Relaxed crystal structures

Mg2HgZn2Se5 (C2), relaxed in r2SCAN+rVV10:
{"group": "C2", "cell": {"a": 13.185, "b": 5.857, "c": 9.195, "beta": 135.16}, "sites": [["Hg", "2a", 0, 0, 0], ["Zn", "4c", 0.1971, 0.0016, 0.7992], ["Mg", "4c", 0.4031, -0.0002, 0.6001], ["Se", "2b", 0, 0.2337, 0.5], ["Se", "4c", 0.7898, 0.272, 0.6919], ["Se", "4c", 0.6132, 0.2433, 0.9057]]}
